Relaxed structures from a DFT study of a free-standing (10-10) film of 6 cation layers cut from wurtzite (P63mc) ZnO; bare

They can include metastable forms, forms that only their symmetry keeps from distorting, and reference structures, such as a clean host or a free molecule. Many lattices were held, and may come from another functional. Learned potentials proposed many of the starting structures, and made any amorphous part.

A film (12 O and 12 Zn atoms), relaxed in r2SCAN+rVV10:
24
Lattice="3.2307 0 0 0 5.2 0 0 0 28.9" pbc="T T F"
O 0.003 1.977 6.989
Zn 0.004 0.163 7.322
Zn 1.619 2.577 7.811
O 1.619 4.544 7.941
O 1.618 1.942 9.761
Zn 1.619 5.181 9.854
Zn 0.003 2.546 10.686
O 0.003 4.528 10.737
O 0.002 1.929 12.568
Zn 0.002 5.156 12.608
Zn 1.617 2.548 13.499
O 1.617 4.524 13.529
O 1.617 1.919 15.368
Zn 1.617 5.143 15.4
Zn 0.002 2.546 16.291
O 0.001 4.52 16.33
O 0.003 1.913 18.161
Zn 0.002 5.132 18.213
Zn 1.618 2.564 19.046
O 1.617 4.524 19.137
O 1.619 1.922 20.957
Zn 1.617 5.154 21.088
Zn 0.004 2.74 21.577
O 0.001 4.554 21.911

A film (12 O and 12 Zn atoms), relaxed in r2SCAN+rVV10:
24
Lattice="3.2307 0 0 0 5.2 0 0 0 29" pbc="T T F"
O 0.016 2.42 7.003
Zn 0.016 4.208 7.445
Zn 1.632 1.816 7.78
O 1.632 5.035 7.992
O 1.628 2.001 9.841
Zn 1.629 0.031 9.991
Zn 0.012 2.587 10.752
O 0.013 4.566 10.837
O 0.009 1.97 12.645
Zn 0.01 5.199 12.709
Zn 1.625 2.587 13.578
O 1.625 4.563 13.622
O 1.623 1.96 15.45
Zn 1.623 5.184 15.492
Zn 0.008 2.588 16.374
O 0.008 4.561 16.42
O 0.006 1.956 18.245
Zn 0.006 5.176 18.302
Zn 1.622 2.606 19.13
O 1.621 4.567 19.224
O 1.622 1.966 21.042
Zn 1.621 5.197 21.174
Zn 0.007 2.785 21.662
O 0.005 4.598 21.997
